Relaxed structures from a DFT study of CF2 adsorbed on bare θ-TaN(0001), ending in Ta

They can include metastable forms and reference structures, such as a clean host or a free molecule. Learned potentials proposed many of the starting structures, and made any amorphous part.

A slab (CF2N36Ta48), relaxed in r2SCAN+rVV10 with the first 36 atoms held:
87
Lattice="10.1499 0 0 -5.0749 8.79 0 0 0 26" pbc="T T F"
Ta 0 0 5
Ta 5.075 0 5
Ta 2.537 1.465 5
Ta 7.612 1.465 5
Ta 0 2.93 5
Ta 5.075 2.93 5
Ta -2.537 4.395 5
Ta 2.537 4.395 5
Ta 0 5.86 5
Ta 5.075 5.86 5
Ta -2.537 7.325 5
Ta 2.537 7.325 5
N 3.383 0 6.44
N 8.458 0 6.44
N 0.846 1.465 6.44
N 5.921 1.465 6.44
N -1.692 2.93 6.44
N 3.383 2.93 6.44
N 0.846 4.395 6.44
N 5.921 4.395 6.44
N -1.692 5.86 6.44
N 3.383 5.86 6.44
N -4.229 7.325 6.44
N 0.846 7.325 6.44
Ta 0 0 7.88
Ta 5.075 0 7.88
Ta 2.537 1.465 7.88
Ta 7.612 1.465 7.88
Ta 0 2.93 7.88
Ta 5.075 2.93 7.88
Ta -2.537 4.395 7.88
Ta 2.537 4.395 7.88
Ta 0 5.86 7.88
Ta 5.075 5.86 7.88
Ta -2.537 7.325 7.88
Ta 2.537 7.325 7.88
N 8.458 -0.001 9.32
N 0.844 1.467 9.322
N 5.921 1.464 9.32
N -1.69 2.931 9.325
N 3.382 2.929 9.321
N 0.842 4.394 9.326
N 5.923 4.395 9.322
N -1.691 5.857 9.326
N 3.382 5.858 9.32
N -4.229 7.324 9.32
N 0.844 7.322 9.321
N -1.693 8.788 9.32
Ta 5.074 -0.001 10.764
Ta 10.148 0.001 10.764
Ta 2.535 1.467 10.765
Ta 7.613 1.466 10.768
Ta -0.002 2.931 10.777
Ta 5.077 2.929 10.764
Ta -2.535 4.394 10.777
Ta 2.534 4.393 10.77
Ta -0.001 5.859 10.776
Ta 5.077 5.859 10.765
Ta -2.538 7.32 10.77
Ta 2.537 7.324 10.764
N 3.376 0.001 12.172
N 0.841 1.467 12.187
N 5.917 1.46 12.172
N 3.388 2.926 12.174
N 8.457 2.927 12.198
N 0.842 4.384 12.198
N 5.924 4.391 12.187
N -1.698 5.851 12.198
N 3.388 5.854 12.172
N 0.857 7.344 12.168
N 5.915 7.327 12.174
N 3.381 8.784 12.172
Ta 2.55 1.447 13.637
Ta 7.598 1.442 13.639
Ta 5.069 2.923 13.634
Ta 2.581 4.396 13.643
Ta 5.053 5.862 13.637
Ta 2.535 7.327 13.639
Ta -2.559 7.364 13.643
Ta 0.002 8.789 13.639
Ta 5.072 8.782 13.634
Ta 0.006 2.871 13.702
Ta 7.558 4.37 13.701
Ta 0.01 5.878 13.679
C -0.714 4.622 15.169
F -0.114 3.458 15.85
F -2.02 4.559 15.853

A slab (CF2N36Ta48), relaxed in r2SCAN+rVV10 with the first 36 atoms held:
87
Lattice="10.1499 0 0 -5.0749 8.79 0 0 0 26" pbc="T T F"
Ta 0 0 5
Ta 5.075 0 5
Ta 2.537 1.465 5
Ta 7.612 1.465 5
Ta 0 2.93 5
Ta 5.075 2.93 5
Ta -2.537 4.395 5
Ta 2.537 4.395 5
Ta 0 5.86 5
Ta 5.075 5.86 5
Ta -2.537 7.325 5
Ta 2.537 7.325 5
N 3.383 0 6.44
N 8.458 0 6.44
N 0.846 1.465 6.44
N 5.921 1.465 6.44
N -1.692 2.93 6.44
N 3.383 2.93 6.44
N 0.846 4.395 6.44
N 5.921 4.395 6.44
N -1.692 5.86 6.44
N 3.383 5.86 6.44
N -4.229 7.325 6.44
N 0.846 7.325 6.44
Ta 0 0 7.88
Ta 5.075 0 7.88
Ta 2.537 1.465 7.88
Ta 7.612 1.465 7.88
Ta 0 2.93 7.88
Ta 5.075 2.93 7.88
Ta -2.537 4.395 7.88
Ta 2.537 4.395 7.88
Ta 0 5.86 7.88
Ta 5.075 5.86 7.88
Ta -2.537 7.325 7.88
Ta 2.537 7.325 7.88
N 8.456 0.002 9.323
N 0.846 1.466 9.318
N 5.92 1.463 9.323
N 3.386 2.929 9.323
N 8.455 2.93 9.325
N 0.846 4.397 9.322
N 5.922 4.392 9.325
N -1.693 5.858 9.331
N 3.384 5.86 9.318
N -4.227 7.326 9.322
N 0.845 7.32 9.321
N -1.696 8.787 9.321
Ta -0.001 0.004 10.765
Ta 2.538 1.464 10.764
Ta 7.611 1.463 10.774
Ta 0 2.932 10.762
Ta 5.074 2.928 10.774
Ta -2.538 4.394 10.784
Ta 2.542 4.396 10.765
Ta 0.001 5.857 10.78
Ta 5.077 5.861 10.762
Ta -2.541 7.325 10.78
Ta 2.537 7.325 10.764
Ta -0.002 8.786 10.761
N 3.384 0.007 12.164
N 8.452 0.009 12.185
N 5.91 1.447 12.184
N 0.846 1.476 12.175
N 3.394 2.929 12.185
N 8.464 2.913 12.17
N 0.863 4.382 12.166
N 5.903 4.391 12.17
N -1.701 5.844 12.224
N 3.393 5.865 12.175
N 0.852 7.329 12.165
N 5.901 7.333 12.166
Ta -0.01 0.038 13.637
Ta 2.552 1.472 13.634
Ta 0.032 2.94 13.618
Ta 2.575 4.405 13.637
Ta 5.067 5.893 13.618
Ta 2.536 7.341 13.634
Ta -0.029 8.74 13.616
Ta 7.585 1.473 13.672
Ta 5.095 2.91 13.672
Ta 7.588 4.352 13.677
Ta 0.02 5.839 13.676
Ta -2.565 7.332 13.676
C -1.695 5.855 15.006
F 6.75 2.901 15.171
F -1.702 5.843 16.357

A slab (CF2N36Ta48), relaxed in rev-vdW-DF2 with the first 36 atoms held:
87
Lattice="10.1844 0 0 -5.0922 8.8199 0 0 0 26.0884" pbc="T T F"
Ta 0 0 5.017
Ta 5.092 0 5.017
Ta 2.546 1.47 5.017
Ta 7.638 1.47 5.017
Ta 0 2.94 5.017
Ta 5.092 2.94 5.017
Ta -2.546 4.41 5.017
Ta 2.546 4.41 5.017
Ta 0 5.88 5.017
Ta 5.092 5.88 5.017
Ta -2.546 7.35 5.017
Ta 2.546 7.35 5.017
N 3.394 0 6.462
N 8.487 0 6.462
N 0.849 1.47 6.462
N 5.941 1.47 6.462
N -1.698 2.94 6.462
N 3.395 2.94 6.462
N 0.849 4.41 6.462
N 5.941 4.41 6.462
N -1.698 5.88 6.462
N 3.394 5.88 6.462
N -4.243 7.35 6.462
N 0.849 7.35 6.462
Ta 0 0 7.907
Ta 5.092 0 7.907
Ta 2.546 1.47 7.907
Ta 7.638 1.47 7.907
Ta 0 2.94 7.907
Ta 5.092 2.94 7.907
Ta -2.546 4.41 7.907
Ta 2.546 4.41 7.907
Ta 0 5.88 7.907
Ta 5.092 5.88 7.907
Ta -2.546 7.35 7.907
Ta 2.546 7.35 7.907
N 8.487 0 9.353
N 0.847 1.472 9.354
N 5.941 1.469 9.353
N -1.696 2.941 9.357
N 3.393 2.94 9.353
N 0.845 4.409 9.358
N 5.943 4.41 9.354
N -1.697 5.877 9.358
N 3.393 5.878 9.353
N -4.243 7.349 9.352
N 0.847 7.347 9.353
N -1.699 8.819 9.353
Ta -0.002 0.001 10.801
Ta 5.091 0 10.8
Ta 2.544 1.472 10.802
Ta 7.638 1.471 10.804
Ta -0.002 2.941 10.812
Ta 5.094 2.939 10.801
Ta -2.544 4.409 10.812
Ta 2.543 4.408 10.806
Ta 0 5.879 10.812
Ta 5.094 5.879 10.802
Ta -2.546 7.346 10.806
Ta 2.546 7.349 10.8
N 3.388 0.002 12.213
N 0.844 1.474 12.228
N 5.937 1.465 12.214
N 3.4 2.936 12.215
N 8.486 2.938 12.239
N 0.844 4.4 12.239
N 5.947 4.407 12.228
N -1.704 5.871 12.239
N 3.4 5.875 12.213
N 0.86 7.368 12.211
N 5.935 7.352 12.215
N 3.393 8.814 12.214
Ta 5.091 -0.001 13.682
Ta 7.625 1.448 13.681
Ta 2.559 1.456 13.68
Ta 0.003 2.89 13.739
Ta 5.086 2.934 13.677
Ta 2.585 4.411 13.685
Ta 7.593 4.387 13.738
Ta 0.008 5.895 13.722
Ta 5.074 5.884 13.68
Ta 2.546 7.349 13.682
Ta -2.565 7.385 13.685
Ta 5.091 8.812 13.677
C -0.718 4.635 15.224
F -0.104 3.47 15.918
F -2.032 4.584 15.921

A slab (CF2N36Ta48), relaxed in vdW-DF2 with the first 36 atoms held:
87
Lattice="10.427 0 0 -5.2135 9.03 0 0 0 26.7098" pbc="T T F"
Ta 0 0 5.136
Ta 5.214 0 5.136
Ta 2.606 1.505 5.136
Ta 7.82 1.505 5.136
Ta 0 3.01 5.136
Ta 5.214 3.01 5.136
Ta -2.606 4.515 5.136
Ta 2.606 4.515 5.136
Ta 0 6.02 5.136
Ta 5.213 6.02 5.136
Ta -2.606 7.525 5.136
Ta 2.606 7.525 5.136
N 3.475 0 6.616
N 8.689 0 6.616
N 0.869 1.505 6.616
N 6.083 1.505 6.616
N -1.738 3.01 6.616
N 3.475 3.01 6.616
N 0.869 4.515 6.616
N 6.083 4.515 6.616
N -1.738 6.02 6.616
N 3.475 6.02 6.616
N -4.345 7.525 6.616
N 0.869 7.525 6.616
Ta 0 0 8.095
Ta 5.214 0 8.095
Ta 2.606 1.505 8.095
Ta 7.82 1.505 8.095
Ta 0 3.01 8.095
Ta 5.214 3.01 8.095
Ta -2.606 4.515 8.095
Ta 2.606 4.515 8.095
Ta 0 6.02 8.095
Ta 5.213 6.02 8.095
Ta -2.606 7.525 8.095
Ta 2.606 7.525 8.095
N 8.688 0.003 9.578
N 0.867 1.507 9.584
N 6.086 1.506 9.578
N -1.735 3.014 9.591
N 3.476 3.01 9.576
N 0.866 4.514 9.589
N 6.085 4.514 9.584
N -1.737 6.018 9.589
N 3.475 6.017 9.578
N -4.345 7.525 9.576
N 0.867 7.522 9.583
N -1.74 9.028 9.578
Ta 10.422 0.001 11.056
Ta 2.607 1.5 11.055
Ta 7.829 1.52 11.069
Ta 0.002 3.01 11.08
Ta 5.217 3.006 11.056
Ta -2.608 4.517 11.08
Ta 2.607 4.509 11.061
Ta -0.001 6.018 11.076
Ta 5.209 6.018 11.055
Ta -2.612 7.522 11.061
Ta 2.605 7.524 11.052
Ta 0 9.028 11.052
N 3.48 0.007 12.498
N 0.88 1.473 12.508
N 6.085 1.494 12.504
N -1.724 3.034 12.549
N 3.498 2.99 12.507
N 0.881 4.515 12.538
N 6.049 4.508 12.507
N -1.744 6.03 12.538
N 3.48 6.028 12.498
N 0.869 7.525 12.521
N 6.053 7.534 12.507
N 3.465 9.027 12.505
Ta 5.209 0 13.997
Ta 7.777 1.431 14.012
Ta 2.68 1.526 14.01
Ta 5.192 2.983 14.01
Ta 2.652 4.554 14.001
Ta 5.195 6.094 14.01
Ta 2.609 7.521 13.997
Ta -2.596 7.583 14.001
Ta 5.201 8.998 14.01
Ta 0.075 3.043 14.082
Ta -2.615 4.596 14.082
Ta 0.033 6.078 14.084
C -0.955 4.366 15.19
F 0.917 1.478 15.42
F 6.035 4.543 15.42

A slab (N36Ta48), relaxed in rev-vdW-DF2 with the first 36 atoms held:
84
Lattice="10.1844 0 0 -5.0922 8.8199 0 0 0 26.0884" pbc="T T F"
Ta 0 0 5.017
Ta 5.092 0 5.017
Ta 2.546 1.47 5.017
Ta 7.638 1.47 5.017
Ta 0 2.94 5.017
Ta 5.092 2.94 5.017
Ta -2.546 4.41 5.017
Ta 2.546 4.41 5.017
Ta 0 5.88 5.017
Ta 5.092 5.88 5.017
Ta -2.546 7.35 5.017
Ta 2.546 7.35 5.017
N 3.394 0 6.462
N 8.487 0 6.462
N 0.849 1.47 6.462
N 5.941 1.47 6.462
N -1.698 2.94 6.462
N 3.395 2.94 6.462
N 0.849 4.41 6.462
N 5.941 4.41 6.462
N -1.698 5.88 6.462
N 3.394 5.88 6.462
N -4.243 7.35 6.462
N 0.849 7.35 6.462
Ta 0 0 7.907
Ta 5.092 0 7.907
Ta 2.546 1.47 7.907
Ta 7.638 1.47 7.907
Ta 0 2.94 7.907
Ta 5.092 2.94 7.907
Ta -2.546 4.41 7.907
Ta 2.546 4.41 7.907
Ta 0 5.88 7.907
Ta 5.092 5.88 7.907
Ta -2.546 7.35 7.907
Ta 2.546 7.35 7.907
N 3.394 -0.001 9.354
N 8.487 -0.001 9.354
N 0.848 1.47 9.354
N 5.941 1.47 9.354
N -1.698 2.94 9.354
N 3.394 2.94 9.354
N 0.848 4.409 9.354
N 5.941 4.409 9.354
N -1.698 5.879 9.354
N 3.394 5.879 9.354
N -4.244 7.349 9.354
N 0.848 7.349 9.354
Ta 0 0 10.805
Ta 5.092 0 10.805
Ta 2.546 1.47 10.805
Ta 7.638 1.47 10.805
Ta 0 2.94 10.805
Ta 5.092 2.94 10.805
Ta -2.546 4.41 10.805
Ta 2.546 4.41 10.805
Ta 0 5.88 10.805
Ta 5.092 5.88 10.805
Ta -2.546 7.35 10.805
Ta 2.546 7.35 10.805
N 0.848 1.469 12.22
N 5.94 1.469 12.22
N 3.394 2.939 12.22
N 8.486 2.939 12.22
N 0.848 4.409 12.22
N 5.94 4.409 12.22
N -1.698 5.879 12.22
N 3.394 5.879 12.22
N 0.848 7.349 12.22
N 5.94 7.349 12.22
N -1.698 8.819 12.22
N 3.394 8.819 12.22
Ta 2.545 1.468 13.688
Ta 7.637 1.468 13.688
Ta -0.001 2.938 13.688
Ta 5.091 2.938 13.688
Ta 2.545 4.408 13.688
Ta 7.637 4.408 13.688
Ta -0.001 5.878 13.688
Ta 5.091 5.878 13.688
Ta -2.547 7.348 13.688
Ta 2.545 7.348 13.688
Ta -0.001 8.818 13.688
Ta 5.091 8.818 13.688

A slab (CF2N36Ta48), relaxed in rev-vdW-DF2 with the first 36 atoms held:
87
Lattice="10.1844 0 0 -5.0922 8.8199 0 0 0 26.0884" pbc="T T F"
Ta 0 0 5.017
Ta 5.092 0 5.017
Ta 2.546 1.47 5.017
Ta 7.638 1.47 5.017
Ta 0 2.94 5.017
Ta 5.092 2.94 5.017
Ta -2.546 4.41 5.017
Ta 2.546 4.41 5.017
Ta 0 5.88 5.017
Ta 5.092 5.88 5.017
Ta -2.546 7.35 5.017
Ta 2.546 7.35 5.017
N 3.394 0 6.462
N 8.487 0 6.462
N 0.849 1.47 6.462
N 5.941 1.47 6.462
N -1.698 2.94 6.462
N 3.395 2.94 6.462
N 0.849 4.41 6.462
N 5.941 4.41 6.462
N -1.698 5.88 6.462
N 3.394 5.88 6.462
N -4.243 7.35 6.462
N 0.849 7.35 6.462
Ta 0 0 7.907
Ta 5.092 0 7.907
Ta 2.546 1.47 7.907
Ta 7.638 1.47 7.907
Ta 0 2.94 7.907
Ta 5.092 2.94 7.907
Ta -2.546 4.41 7.907
Ta 2.546 4.41 7.907
Ta 0 5.88 7.907
Ta 5.092 5.88 7.907
Ta -2.546 7.35 7.907
Ta 2.546 7.35 7.907
N 8.486 0.001 9.354
N 0.847 1.473 9.352
N 5.941 1.467 9.353
N 3.396 2.94 9.355
N 8.485 2.941 9.358
N 0.847 4.411 9.355
N 5.943 4.408 9.354
N -1.698 5.879 9.363
N 3.396 5.88 9.352
N 0.847 7.345 9.355
N -4.242 7.352 9.355
N -1.699 8.817 9.355
Ta -0.003 0.006 10.801
Ta 2.548 1.471 10.799
Ta 7.637 1.469 10.805
Ta 0 2.941 10.806
Ta 5.096 2.938 10.802
Ta 2.55 4.409 10.799
Ta 7.636 4.41 10.817
Ta 0 5.875 10.817
Ta 5.093 5.882 10.799
Ta 2.545 7.349 10.8
Ta -2.549 7.353 10.814
Ta -0.001 8.815 10.801
N 3.4 0.013 12.213
N 8.48 -0.001 12.22
N 0.85 1.481 12.223
N 5.938 1.454 12.23
N 3.401 2.938 12.214
N 8.487 2.929 12.246
N 0.867 4.388 12.216
N 5.927 4.415 12.216
N 3.403 5.878 12.22
N 0.859 7.363 12.21
N 5.919 7.355 12.209
N -1.708 5.881 12.258
Ta 7.615 1.437 13.684
Ta 2.528 1.474 13.683
Ta 0.044 2.944 13.68
Ta 5.06 2.925 13.678
Ta 2.551 4.408 13.679
Ta 7.605 4.433 13.703
Ta 0.044 5.895 13.711
Ta 5.101 5.874 13.673
Ta -2.567 7.369 13.719
Ta 2.566 7.353 13.683
Ta -5.081 8.805 13.676
Ta 0.002 8.814 13.675
C -1.641 5.947 15.044
F 8.504 2.887 15.056
F -1.671 5.827 16.406

A slab (CF2N36Ta48), relaxed in vdW-DF2 with the first 36 atoms held:
87
Lattice="10.427 0 0 -5.2135 9.03 0 0 0 26.7098" pbc="T T F"
Ta 0 0 5.136
Ta 5.214 0 5.136
Ta 2.606 1.505 5.136
Ta 7.82 1.505 5.136
Ta 0 3.01 5.136
Ta 5.214 3.01 5.136
Ta -2.606 4.515 5.136
Ta 2.606 4.515 5.136
Ta 0 6.02 5.136
Ta 5.213 6.02 5.136
Ta -2.606 7.525 5.136
Ta 2.606 7.525 5.136
N 3.475 0 6.616
N 8.689 0 6.616
N 0.869 1.505 6.616
N 6.083 1.505 6.616
N -1.738 3.01 6.616
N 3.475 3.01 6.616
N 0.869 4.515 6.616
N 6.083 4.515 6.616
N -1.738 6.02 6.616
N 3.475 6.02 6.616
N -4.345 7.525 6.616
N 0.869 7.525 6.616
Ta 0 0 8.095
Ta 5.214 0 8.095
Ta 2.606 1.505 8.095
Ta 7.82 1.505 8.095
Ta 0 3.01 8.095
Ta 5.214 3.01 8.095
Ta -2.606 4.515 8.095
Ta 2.606 4.515 8.095
Ta 0 6.02 8.095
Ta 5.213 6.02 8.095
Ta -2.606 7.525 8.095
Ta 2.606 7.525 8.095
N 8.688 0.001 9.576
N 0.867 1.508 9.575
N 6.083 1.502 9.575
N -1.739 3.011 9.582
N 3.478 3.009 9.576
N 0.867 4.515 9.578
N 6.085 4.513 9.577
N -1.738 6.018 9.587
N 3.477 6.019 9.574
N -4.343 7.527 9.577
N 0.867 7.52 9.578
N -1.739 9.027 9.578
Ta -0.003 0.006 11.06
Ta 2.611 1.506 11.057
Ta 7.82 1.504 11.064
Ta 0 3.011 11.066
Ta 5.219 3.008 11.059
Ta 2.612 4.513 11.056
Ta 7.819 4.515 11.076
Ta 0 6.014 11.077
Ta 5.214 6.024 11.056
Ta -2.61 7.527 11.074
Ta 2.605 7.524 11.057
Ta -0.001 9.024 11.06
N 3.479 0.011 12.495
N 0.874 1.519 12.506
N 6.083 1.486 12.513
N 3.486 3.008 12.496
N 8.686 2.999 12.534
N 0.89 4.49 12.501
N 6.069 4.523 12.497
N -1.755 6.02 12.547
N 3.483 6.018 12.501
N 0.878 7.534 12.49
N 6.061 7.533 12.491
N 3.465 9.028 12.503
Ta 5.224 0.006 14.004
Ta 2.591 1.504 14.014
Ta 7.795 1.465 14.015
Ta 0.066 3.004 14.013
Ta 5.176 2.995 14.01
Ta 2.61 4.513 14.01
Ta 7.776 4.545 14.038
Ta 5.215 6.011 14
Ta 2.627 7.529 14.014
Ta -5.199 9.005 14.009
Ta 0.055 6.04 14.054
Ta -2.631 7.544 14.061
F -1.707 2.955 15.406
C -1.662 6.081 15.373
F -1.703 5.965 16.769

A slab (N36Ta48), relaxed in vdW-DF2 with the first 36 atoms held:
84
Lattice="10.427 0 0 -5.2135 9.03 0 0 0 26.7098" pbc="T T F"
Ta 0 0 5.136
Ta 5.214 0 5.136
Ta 2.606 1.505 5.136
Ta 7.82 1.505 5.136
Ta 0 3.01 5.136
Ta 5.214 3.01 5.136
Ta -2.606 4.515 5.136
Ta 2.606 4.515 5.136
Ta 0 6.02 5.136
Ta 5.213 6.02 5.136
Ta -2.606 7.525 5.136
Ta 2.606 7.525 5.136
N 3.475 0 6.616
N 8.689 0 6.616
N 0.869 1.505 6.616
N 6.083 1.505 6.616
N -1.738 3.01 6.616
N 3.475 3.01 6.616
N 0.869 4.515 6.616
N 6.083 4.515 6.616
N -1.738 6.02 6.616
N 3.475 6.02 6.616
N -4.345 7.525 6.616
N 0.869 7.525 6.616
Ta 0 0 8.095
Ta 5.214 0 8.095
Ta 2.606 1.505 8.095
Ta 7.82 1.505 8.095
Ta 0 3.01 8.095
Ta 5.214 3.01 8.095
Ta -2.606 4.515 8.095
Ta 2.606 4.515 8.095
Ta 0 6.02 8.095
Ta 5.213 6.02 8.095
Ta -2.606 7.525 8.095
Ta 2.606 7.525 8.095
N 3.475 -0.001 9.577
N 8.689 -0.001 9.577
N 0.868 1.504 9.577
N 6.082 1.504 9.577
N -1.738 3.009 9.577
N 3.475 3.009 9.577
N 0.869 4.514 9.577
N 6.082 4.514 9.577
N -1.738 6.019 9.577
N 3.475 6.019 9.577
N -4.345 7.525 9.577
N 0.868 7.524 9.577
Ta 0 0 11.064
Ta 5.214 0 11.064
Ta 2.607 1.505 11.064
Ta 7.82 1.505 11.064
Ta 0 3.01 11.064
Ta 5.214 3.01 11.064
Ta -2.607 4.515 11.064
Ta 2.607 4.515 11.064
Ta 0 6.02 11.064
Ta 5.213 6.02 11.064
Ta -2.607 7.525 11.064
Ta 2.606 7.525 11.064
N 0.867 1.503 12.503
N 6.081 1.503 12.503
N 3.474 3.008 12.503
N 8.688 3.009 12.503
N 0.868 4.513 12.503
N 6.081 4.513 12.503
N -1.739 6.018 12.503
N 3.475 6.018 12.503
N 0.868 7.523 12.504
N 6.082 7.523 12.503
N -1.739 9.028 12.503
N 3.474 9.028 12.503
Ta 2.605 1.503 14.022
Ta 7.818 1.501 14.021
Ta -0.002 3.006 14.022
Ta 5.21 3.007 14.022
Ta 2.604 4.513 14.021
Ta 7.819 4.511 14.022
Ta -0.003 6.017 14.022
Ta 5.212 6.018 14.022
Ta -2.607 7.521 14.021
Ta 2.605 7.522 14.022
Ta -0.001 9.028 14.022
Ta 5.213 9.026 14.022
